Relaxed structures from a DFT study of SiClI adsorbed on Co/Si-terminated CoSi(100)

They can include metastable forms and reference structures, such as a clean host or a free molecule. Learned potentials proposed many of the starting structures, and made any amorphous part.

A slab (ClCo48ISi49), relaxed in rev-vdW-DF2 with the first 48 atoms held:
99
Lattice="12.4992 0 0 -3.1248 9.3744 0 0 0 22.5" pbc="T T F"
Co 0 2.219 6
Co 6.25 2.219 6
Co 3.125 5.344 6
Co 9.374 5.344 6
Co 0 8.469 6
Co 6.25 8.469 6
Si 0.983 0 6.055
Si 7.232 0 6.055
Si 4.107 3.125 6.055
Si 10.357 3.125 6.055
Si 0.983 6.25 6.055
Si 7.232 6.25 6.055
Si 4.687 0.58 6.874
Si 10.937 0.58 6.874
Co 2.468 1.562 6.929
Co 8.718 1.562 6.929
Si 1.562 3.704 6.874
Si 7.812 3.704 6.874
Co -0.657 4.687 6.929
Co 5.593 4.687 6.929
Si -1.562 6.829 6.874
Si 4.687 6.829 6.874
Co 2.468 7.812 6.929
Co 8.718 7.812 6.929
Co 4.687 2.468 8.21
Co 10.937 2.468 8.21
Co 1.562 5.593 8.21
Co 7.812 5.593 8.21
Co -1.562 8.718 8.21
Co 4.687 8.718 8.21
Si 0.58 1.562 8.264
Si 6.829 1.562 8.264
Si 3.704 4.687 8.264
Si 9.954 4.687 8.264
Si 0.58 7.812 8.264
Si 6.829 7.812 8.264
Co 5.344 0 9.139
Co 11.594 0 9.139
Si 3.125 0.983 9.084
Si 9.374 0.983 9.084
Co 2.219 3.125 9.139
Co 8.469 3.125 9.139
Si 0 4.107 9.084
Si 6.25 4.107 9.084
Co -0.906 6.25 9.139
Co 5.344 6.25 9.139
Si 3.125 7.232 9.084
Si 9.374 7.232 9.084
Co 0.012 2.213 10.425
Co 6.264 2.229 10.433
Co 3.133 5.337 10.421
Co 9.38 5.34 10.436
Co 0.015 8.46 10.424
Co 6.256 8.465 10.414
Si 7.229 0.006 10.482
Si 4.104 3.127 10.494
Si 10.361 3.121 10.492
Si 0.989 6.242 10.5
Si 7.236 6.242 10.498
Si -2.142 9.373 10.489
Si 4.692 0.554 11.305
Si 10.956 0.579 11.313
Co 2.474 1.528 11.313
Co 8.725 1.554 11.296
Si 1.571 3.686 11.304
Si 7.824 3.71 11.318
Co -0.63 4.65 11.309
Co 5.611 4.681 11.334
Si -1.539 6.81 11.291
Si 4.687 6.818 11.302
Co 2.494 7.777 11.323
Co 8.732 7.792 11.328
Co 4.707 2.46 12.596
Co 10.974 2.484 12.62
Co 1.628 5.606 12.623
Co -1.511 8.726 12.598
Co 4.712 8.748 12.599
Co 7.891 5.634 12.708
Si 6.807 7.855 12.701
Si 6.855 1.535 12.845
Si 10.009 4.643 12.845
Si 0.59 1.508 12.889
Si 3.744 4.672 12.88
Si 0.616 7.788 12.851
Si 9.429 0.974 13.444
Co 2.211 3.06 13.396
Co 8.423 3.099 13.446
Si 6.265 3.989 13.447
Co -0.892 6.183 13.394
Co 2.214 9.306 13.42
Si 3.207 0.926 13.471
Si 0.107 4.053 13.469
Co 5.402 6.191 13.474
Si 3.251 7.192 13.506
Si 9.516 7.163 13.455
Co 8.422 9.27 13.478
Si 7.13 6.016 14.873
I 8.166 8.396 15.921
Cl 7.845 4.762 16.422

A slab (ClCo48ISi49), relaxed in rev-vdW-DF2 with the first 48 atoms held:
99
Lattice="12.4992 0 0 -3.1248 9.3744 0 0 0 22.5" pbc="T T F"
Co 0 2.219 6
Co 6.25 2.219 6
Co 3.125 5.344 6
Co 9.374 5.344 6
Co 0 8.469 6
Co 6.25 8.469 6
Si 0.983 0 6.055
Si 7.232 0 6.055
Si 4.107 3.125 6.055
Si 10.357 3.125 6.055
Si 0.983 6.25 6.055
Si 7.232 6.25 6.055
Si 4.687 0.58 6.874
Si 10.937 0.58 6.874
Co 2.468 1.562 6.929
Co 8.718 1.562 6.929
Si 1.562 3.704 6.874
Si 7.812 3.704 6.874
Co -0.657 4.687 6.929
Co 5.593 4.687 6.929
Si -1.562 6.829 6.874
Si 4.687 6.829 6.874
Co 2.468 7.812 6.929
Co 8.718 7.812 6.929
Co 4.687 2.468 8.21
Co 10.937 2.468 8.21
Co 1.562 5.593 8.21
Co 7.812 5.593 8.21
Co -1.562 8.718 8.21
Co 4.687 8.718 8.21
Si 0.58 1.562 8.264
Si 6.829 1.562 8.264
Si 3.704 4.687 8.264
Si 9.954 4.687 8.264
Si 0.58 7.812 8.264
Si 6.829 7.812 8.264
Co 5.344 0 9.139
Co 11.594 0 9.139
Si 3.125 0.983 9.084
Si 9.374 0.983 9.084
Co 2.219 3.125 9.139
Co 8.469 3.125 9.139
Si 0 4.107 9.084
Si 6.25 4.107 9.084
Co -0.906 6.25 9.139
Co 5.344 6.25 9.139
Si 3.125 7.232 9.084
Si 9.374 7.232 9.084
Co 0.012 2.21 10.426
Co 6.259 2.228 10.429
Co 3.139 5.344 10.429
Co 9.388 5.339 10.422
Co 0.006 8.463 10.421
Co 6.255 8.461 10.432
Si 7.233 0.001 10.491
Si 4.109 3.131 10.492
Si 10.357 3.122 10.492
Si 0.979 6.245 10.487
Si 7.236 6.251 10.491
Si -2.138 9.369 10.498
Si 4.695 0.568 11.306
Si 10.948 0.564 11.298
Co 2.494 1.524 11.325
Co 8.729 1.532 11.315
Si 1.57 3.675 11.303
Si 7.825 3.709 11.297
Co -0.643 4.654 11.311
Co 5.599 4.694 11.345
Si -1.555 6.816 11.303
Si 4.704 6.832 11.313
Co 2.477 7.804 11.304
Co 8.744 7.781 11.305
Co 4.71 2.48 12.612
Co 10.984 2.483 12.607
Co 1.586 5.58 12.599
Co 7.862 5.616 12.612
Co -1.502 8.734 12.623
Co 4.754 8.744 12.676
Si 0.608 1.534 12.846
Si 6.822 1.608 12.766
Si 3.731 4.633 12.835
Si 6.875 7.766 12.834
Si 9.984 4.665 12.862
Si 0.609 7.798 12.857
Co 2.213 3.049 13.422
Co 8.448 3.074 13.395
Co -0.908 6.192 13.397
Si 3.125 7.103 13.378
Co 8.464 9.311 13.402
Si 3.249 0.926 13.506
Si 9.492 0.929 13.454
Si 0.085 4.051 13.473
Si 6.337 4.087 13.489
Co 5.288 6.2 13.516
Si 9.475 7.19 13.474
Co 2.29 9.275 13.471
Si 4.003 9.077 14.877
I 5.154 6.925 16.013
Cl 7.772 1.158 16.29

A slab (ClCo48ISi49), relaxed in rev-vdW-DF2 with the first 48 atoms held:
99
Lattice="12.4992 0 0 -3.1248 9.3744 0 0 0 22.5" pbc="T T F"
Co 0 2.219 6
Co 6.25 2.219 6
Co 3.125 5.344 6
Co 9.374 5.344 6
Co 0 8.469 6
Co 6.25 8.469 6
Si 0.983 0 6.055
Si 7.232 0 6.055
Si 4.107 3.125 6.055
Si 10.357 3.125 6.055
Si 0.983 6.25 6.055
Si 7.232 6.25 6.055
Si 4.687 0.58 6.874
Si 10.937 0.58 6.874
Co 2.468 1.562 6.929
Co 8.718 1.562 6.929
Si 1.562 3.704 6.874
Si 7.812 3.704 6.874
Co -0.657 4.687 6.929
Co 5.593 4.687 6.929
Si -1.562 6.829 6.874
Si 4.687 6.829 6.874
Co 2.468 7.812 6.929
Co 8.718 7.812 6.929
Co 4.687 2.468 8.21
Co 10.937 2.468 8.21
Co 1.562 5.593 8.21
Co 7.812 5.593 8.21
Co -1.562 8.718 8.21
Co 4.687 8.718 8.21
Si 0.58 1.562 8.264
Si 6.829 1.562 8.264
Si 3.704 4.687 8.264
Si 9.954 4.687 8.264
Si 0.58 7.812 8.264
Si 6.829 7.812 8.264
Co 5.344 0 9.139
Co 11.594 0 9.139
Si 3.125 0.983 9.084
Si 9.374 0.983 9.084
Co 2.219 3.125 9.139
Co 8.469 3.125 9.139
Si 0 4.107 9.084
Si 6.25 4.107 9.084
Co -0.906 6.25 9.139
Co 5.344 6.25 9.139
Si 3.125 7.232 9.084
Si 9.374 7.232 9.084
Co 0.014 2.22 10.42
Co 6.264 2.218 10.42
Co 3.126 5.334 10.432
Co 9.394 5.34 10.434
Co 0.004 8.473 10.436
Co 6.26 8.461 10.421
Si 0.98 0.006 10.505
Si 4.115 3.112 10.479
Si 10.361 3.123 10.493
Si 0.982 6.253 10.494
Si 7.239 6.254 10.485
Si 4.108 9.372 10.485
Si 4.678 0.57 11.313
Si 10.941 0.553 11.303
Co 8.736 1.525 11.309
Co 2.465 1.567 11.341
Si 1.569 3.713 11.303
Si 7.834 3.685 11.298
Co -0.62 4.671 11.315
Co 5.636 4.67 11.303
Si -1.556 6.821 11.315
Si 4.704 6.818 11.315
Co 2.467 7.792 11.299
Co 8.731 7.778 11.314
Co 4.731 2.474 12.601
Co 10.974 2.462 12.601
Co 7.855 5.606 12.604
Co -1.522 8.736 12.627
Co 4.726 8.729 12.598
Si 3.778 4.626 12.693
Co 1.636 5.631 12.72
Si 6.865 1.533 12.842
Si 9.973 4.671 12.848
Si 0.627 1.533 12.893
Si 0.594 7.826 12.86
Si 6.837 7.76 12.89
Co 8.474 3.055 13.398
Si 0.012 4 13.43
Co -0.907 6.178 13.429
Si 3.192 7.242 13.44
Co 2.199 9.34 13.426
Co 8.457 9.308 13.401
Si 9.467 0.916 13.472
Si 3.202 0.986 13.533
Co 2.223 3.131 13.485
Si 6.369 4.027 13.46
Co 5.328 6.106 13.479
Si 9.463 7.188 13.472
Si 2.062 4.854 14.873
I 4.457 5.861 15.902
Cl 0.823 5.398 16.487

A slab (ClCo48ISi49), relaxed in rev-vdW-DF2 with the first 48 atoms held:
99
Lattice="12.4992 0 0 -3.1248 9.3744 0 0 0 22.5" pbc="T T F"
Co 0 2.219 6
Co 6.25 2.219 6
Co 3.125 5.344 6
Co 9.374 5.344 6
Co 0 8.469 6
Co 6.25 8.469 6
Si 0.983 0 6.055
Si 7.232 0 6.055
Si 4.107 3.125 6.055
Si 10.357 3.125 6.055
Si 0.983 6.25 6.055
Si 7.232 6.25 6.055
Si 4.687 0.58 6.874
Si 10.937 0.58 6.874
Co 2.468 1.562 6.929
Co 8.718 1.562 6.929
Si 1.562 3.704 6.874
Si 7.812 3.704 6.874
Co -0.657 4.687 6.929
Co 5.593 4.687 6.929
Si -1.562 6.829 6.874
Si 4.687 6.829 6.874
Co 2.468 7.812 6.929
Co 8.718 7.812 6.929
Co 4.687 2.468 8.21
Co 10.937 2.468 8.21
Co 1.562 5.593 8.21
Co 7.812 5.593 8.21
Co -1.562 8.718 8.21
Co 4.687 8.718 8.21
Si 0.58 1.562 8.264
Si 6.829 1.562 8.264
Si 3.704 4.687 8.264
Si 9.954 4.687 8.264
Si 0.58 7.812 8.264
Si 6.829 7.812 8.264
Co 5.344 0 9.139
Co 11.594 0 9.139
Si 3.125 0.983 9.084
Si 9.374 0.983 9.084
Co 2.219 3.125 9.139
Co 8.469 3.125 9.139
Si 0 4.107 9.084
Si 6.25 4.107 9.084
Co -0.906 6.25 9.139
Co 5.344 6.25 9.139
Si 3.125 7.232 9.084
Si 9.374 7.232 9.084
Co 0.011 2.206 10.423
Co 6.265 2.223 10.432
Co 3.135 5.337 10.426
Co 9.39 5.339 10.428
Co 0.016 8.458 10.422
Co 6.253 8.479 10.424
Si 7.232 0.013 10.498
Si 4.103 3.121 10.487
Si 10.364 3.115 10.49
Si 0.991 6.242 10.497
Si 7.237 6.258 10.471
Si -2.144 9.372 10.488
Si 4.693 0.546 11.303
Si 10.953 0.577 11.327
Co 2.474 1.525 11.312
Co 8.716 1.583 11.35
Si 1.569 3.681 11.303
Si 7.826 3.708 11.317
Co -0.621 4.645 11.298
Co 5.603 4.684 11.315
Si -1.536 6.809 11.285
Si 4.694 6.824 11.308
Co 2.497 7.775 11.323
Co 8.727 7.797 11.325
Co 4.697 2.444 12.589
Co 10.976 2.479 12.622
Co 1.62 5.603 12.621
Co 7.885 5.628 12.629
Co -1.518 8.718 12.592
Co 4.713 8.746 12.626
Si 6.806 7.849 12.719
Si 10.008 4.638 12.801
Si 0.607 7.783 12.848
Si 0.588 1.499 12.893
Si 6.859 1.527 12.871
Si 3.726 4.666 12.859
Co 2.204 3.053 13.399
Si 6.221 3.965 13.388
Co -0.901 6.174 13.388
Si 9.512 7.143 13.449
Co 2.207 9.3 13.421
Si 3.198 0.914 13.469
Si 9.433 0.992 13.498
Si 0.1 4.047 13.467
Co 5.407 6.161 13.473
Si 3.24 7.183 13.499
Co 8.42 9.259 13.501
Co 8.403 3.138 13.553
Si 7.23 5.813 14.801
Cl 8.409 4.109 15.777
I 8.419 8.253 15.923

A slab (ClCo48ISi49), relaxed in rev-vdW-DF2 with the first 48 atoms held:
99
Lattice="12.4992 0 0 -3.1248 9.3744 0 0 0 22.5" pbc="T T F"
Co 0 2.219 6
Co 6.25 2.219 6
Co 3.125 5.344 6
Co 9.374 5.344 6
Co 0 8.469 6
Co 6.25 8.469 6
Si 0.983 0 6.055
Si 7.232 0 6.055
Si 4.107 3.125 6.055
Si 10.357 3.125 6.055
Si 0.983 6.25 6.055
Si 7.232 6.25 6.055
Si 4.687 0.58 6.874
Si 10.937 0.58 6.874
Co 2.468 1.562 6.929
Co 8.718 1.562 6.929
Si 1.562 3.704 6.874
Si 7.812 3.704 6.874
Co -0.657 4.687 6.929
Co 5.593 4.687 6.929
Si -1.562 6.829 6.874
Si 4.687 6.829 6.874
Co 2.468 7.812 6.929
Co 8.718 7.812 6.929
Co 4.687 2.468 8.21
Co 10.937 2.468 8.21
Co 1.562 5.593 8.21
Co 7.812 5.593 8.21
Co -1.562 8.718 8.21
Co 4.687 8.718 8.21
Si 0.58 1.562 8.264
Si 6.829 1.562 8.264
Si 3.704 4.687 8.264
Si 9.954 4.687 8.264
Si 0.58 7.812 8.264
Si 6.829 7.812 8.264
Co 5.344 0 9.139
Co 11.594 0 9.139
Si 3.125 0.983 9.084
Si 9.374 0.983 9.084
Co 2.219 3.125 9.139
Co 8.469 3.125 9.139
Si 0 4.107 9.084
Si 6.25 4.107 9.084
Co -0.906 6.25 9.139
Co 5.344 6.25 9.139
Si 3.125 7.232 9.084
Si 9.374 7.232 9.084
Co 0.008 2.211 10.424
Co 6.264 2.222 10.421
Co 3.139 5.339 10.428
Co 9.384 5.339 10.436
Co 0.009 8.464 10.423
Co 6.258 8.47 10.437
Si 0.979 0.001 10.493
Si 7.235 0.004 10.498
Si 4.107 3.122 10.488
Si 10.361 3.115 10.488
Si 0.988 6.25 10.488
Si 7.235 6.259 10.488
Si 4.694 0.555 11.3
Si 10.927 0.568 11.317
Co 2.482 1.532 11.312
Co 8.716 1.568 11.342
Si 1.571 3.689 11.301
Si 7.832 3.713 11.288
Co -0.617 4.658 11.294
Co 5.614 4.684 11.312
Si -1.553 6.827 11.297
Si 4.705 6.815 11.33
Co 2.489 7.78 11.307
Co 8.729 7.786 11.315
Co 4.712 2.456 12.598
Co 10.966 2.478 12.616
Co 1.614 5.616 12.611
Co -1.517 8.743 12.609
Co 4.727 8.732 12.622
Co 7.892 5.613 12.676
Si 0.597 1.54 12.84
Si 10.043 4.647 12.766
Si 3.713 4.662 12.823
Si 6.837 7.8 12.84
Si 6.879 1.512 12.879
Si 0.609 7.796 12.85
Co 2.206 3.064 13.406
Si 6.266 3.958 13.371
Co -0.908 6.194 13.389
Co 2.217 9.307 13.407
Co 8.435 9.328 13.422
Si 3.214 0.926 13.477
Si 9.439 0.98 13.539
Co 8.44 3.139 13.484
Si 0.097 4.066 13.471
Co 5.364 6.106 13.507
Si 3.222 7.188 13.465
Si 9.473 7.217 13.471
Si 8.253 4.859 14.877
I 6.092 5.906 16.01
Cl 9.667 5.376 16.362
